Relaxed crystal structures

KSb3O5 (P21/c), relaxed in r2SCAN:
{"group": "P2_1/c", "cell": {"a": 7.049, "b": 14.02, "c": 8.056, "beta": 120.35}, "sites": [["K", "4e", 0.0527, 0.2404, 0.4499], ["Sb", "4e", 0.0141, 0.0147, 0.7104], ["Sb", "4e", 0.46, 0.6021, 0.1365], ["Sb", "4e", 0.4894, 0.6436, 0.5747], ["O", "4e", 0.1772, 0.6315, 0.8958], ["O", "4e", 0.196, 0.0384, 0.591], ["O", "4e", 0.2539, 0.0982, 0.9326], ["O", "4e", 0.3363, 0.6563, 0.2892], ["O", "4e", 0.3917, 0.2256, 0.3617]]}

LaSbO3 (P21/c), relaxed in r2SCAN:
{"group": "P2_1/c", "cell": {"a": 11.19, "b": 5.824, "c": 5.716, "beta": 93.19}, "sites": [["La", "4e", 0.6103, -0.0182, 0.7653], ["Sb", "4e", 0.8651, 0.0567, 0.2267], ["O", "4e", 0.5098, 0.2515, 0.0055], ["O", "4e", 0.7413, 0.8505, 0.1448], ["O", "4e", 0.7934, 0.2079, 0.4996]]}

SbAsO4 (P21/c), relaxed in r2SCAN:
{"group": "P2_1/n", "cell": {"a": 7, "b": 7.432, "c": 6.752, "beta": 107.62}, "sites": [["Sb", "4e", 0.2933, 0.0916, 0.1172], ["As", "4e", 0.2904, 0.1738, 0.603], ["O", "4e", 0.2634, 1.0236, 0.4068], ["O", "4e", 0.3771, 0.3671, 0.5204], ["O", "4e", 0.4812, 0.097, 0.8129], ["O", "4e", 0.1038, 0.2044, 0.7003]]}

TaSbO4 (P21/c), relaxed in r2SCAN:
{"group": "P2_1/a", "cell": {"a": 13.225, "b": 5.095, "c": 5.325, "beta": 105.99}, "sites": [["Sb", "4e", 0.1585, 0.2868, 0.1693], ["Ta", "4e", 0.0729, 0.7687, 0.613], ["O", "4e", 0.0069, 0.0582, 0.7311], ["O", "4e", 0.0708, 0.4409, 0.3891], ["O", "4e", 0.1392, 0.6026, 0.9414], ["O", "4e", 0.203, 0.9175, 0.5968]]}

Sb3O3(BO3) (P63/m), relaxed in r2SCAN:
{"group": "P6_3/m", "cell": {"a": 10.594, "c": 4.061}, "sites": [["Sb", "6h", 0.6378, 0.0332, 0.25], ["B", "2d", "2/3", "1/3", 0.25], ["O", "6h", 0.4223, 0.9539, 0.25], ["O", "6h", 0.7307, 0.2482, 0.25]]}

SbBO3 (P21/c), relaxed in r2SCAN:
{"group": "P2_1/c", "cell": {"a": 6.266, "b": 4.204, "c": 13.799, "beta": 127.7}, "sites": [["Sb", "4e", 0.2642, 0.2427, 0.0767], ["B", "4e", 0.0895, 0.169, 0.2383], ["O", "4e", 0.8614, 0.2487, 0.9613], ["O", "4e", 0.2696, 0.2741, 0.222], ["O", "4e", 0.0064, 0.8569, 0.214]]}

Sb2SiO5 (P21/c), relaxed in r2SCAN:
{"group": "P2_1/c", "cell": {"a": 10.412, "b": 4.16, "c": 13.843, "beta": 119.57}, "sites": [["Sb", "4e", 0.1445, 0.7634, 0.0463], ["Sb", "4e", 0.4367, 0.2432, 0.3907], ["Si", "4e", 0.1061, -0.0015, 0.266], ["O", "4e", 0.9719, 0.247, 0.1867], ["O", "4e", 0.1731, 0.8063, 0.1996], ["O", "4e", 0.2354, 0.1973, 0.369], ["O", "4e", 0.9246, 0.7474, 0.9752], ["O", "4e", 0.5375, 0.2535, 0.5565]]}

SbBO3 (P21/c), relaxed in r2SCAN:
{"group": "P2_1/c", "cell": {"a": 5.773, "b": 11.436, "c": 4.273, "beta": 92.54}, "sites": [["Sb", "4e", 0.195, 0.9421, 0.2784], ["B", "4e", 0.3013, 0.1943, 0.1866], ["O", "4e", 0.9023, 0.0352, 0.2449], ["O", "4e", 0.3803, 0.0896, 0.2959], ["O", "4e", 0.264, 0.2097, 0.8689]]}

SbBO3 (P21/c), relaxed in PBEsol:
{"group": "P2_1/c", "cell": {"a": 6.324, "b": 4.214, "c": 13.679, "beta": 128.45}, "sites": [["Sb", "4e", 0.2656, 0.2424, 0.0785], ["B", "4e", 0.092, 0.1705, 0.2402], ["O", "4e", 0.8601, 0.2489, 0.9633], ["O", "4e", 0.2781, 0.2764, 0.2285], ["O", "4e", 0.0114, 0.857, 0.2151]]}

Sb2SiO5 (P21/c), relaxed in PBEsol:
{"group": "P2_1/c", "cell": {"a": 10.169, "b": 4.173, "c": 13.643, "beta": 117.86}, "sites": [["Sb", "4e", 0.1453, 0.7636, 0.0401], ["Sb", "4e", 0.4416, 0.2422, 0.3908], ["Si", "4e", 0.1084, 0.9988, 0.2649], ["O", "4e", 0.9723, 0.2464, 0.1859], ["O", "4e", 0.1817, 0.8106, 0.1986], ["O", "4e", 0.2351, 0.1985, 0.3688], ["O", "4e", 0.9237, 0.7472, 0.9799], ["O", "4e", 0.5329, 0.2537, 0.5569]]}

Sb2SiO5 (C2/c), relaxed in PBEsol:
{"group": "C2/c", "cell": {"a": 20.33, "b": 4.241, "c": 14.201, "beta": 117.54}, "sites": [["Sb", "8f", 0.3213, 0.9988, 0.0392], ["Sb", "8f", 0.476, 0.2571, 0.398], ["Si", "8f", 0.3037, 0.1292, 0.262], ["O", "8f", 0.2372, 0.3798, 0.1931], ["O", "8f", 0.3382, 0.9796, 0.1898], ["O", "8f", 0.3711, 0.2815, 0.3681], ["O", "8f", 0.2107, -0.0002, 0.9743], ["O", "8f", 0.516, 0.249, 0.5558]]}

GeSb2O5 (C2/c), relaxed in PBEsol:
{"group": "C2/c", "cell": {"a": 21.202, "b": 4.223, "c": 14.353, "beta": 117.59}, "sites": [["Sb", "8f", 0.3186, 0.9987, 0.0325], ["Sb", "8f", 0.4765, 0.2594, 0.3987], ["Ge", "8f", 0.3067, 0.1373, 0.2607], ["O", "8f", 0.236, 0.3982, 0.1825], ["O", "8f", 0.3439, 0.9704, 0.1869], ["O", "8f", 0.3766, 0.2997, 0.3737], ["O", "8f", 0.2131, 0.0002, 0.9805], ["O", "8f", 0.5154, 0.2482, 0.555]]}

Sb2SiO5 (C2/c), relaxed in r2SCAN:
{"group": "C2/c", "cell": {"a": 20.788, "b": 4.226, "c": 14.448, "beta": 119.28}, "sites": [["Sb", "8f", 0.321, 0.9962, 0.0451], ["Sb", "8f", 0.4745, 0.2604, 0.3983], ["Si", "8f", 0.3026, 0.1274, 0.2627], ["O", "8f", 0.2367, 0.3785, 0.194], ["O", "8f", 0.3334, 0.9745, 0.1899], ["O", "8f", 0.3715, 0.279, 0.3673], ["O", "8f", 0.2114, 1.0005, 0.9704], ["O", "8f", 0.5178, 0.249, 0.5552]]}
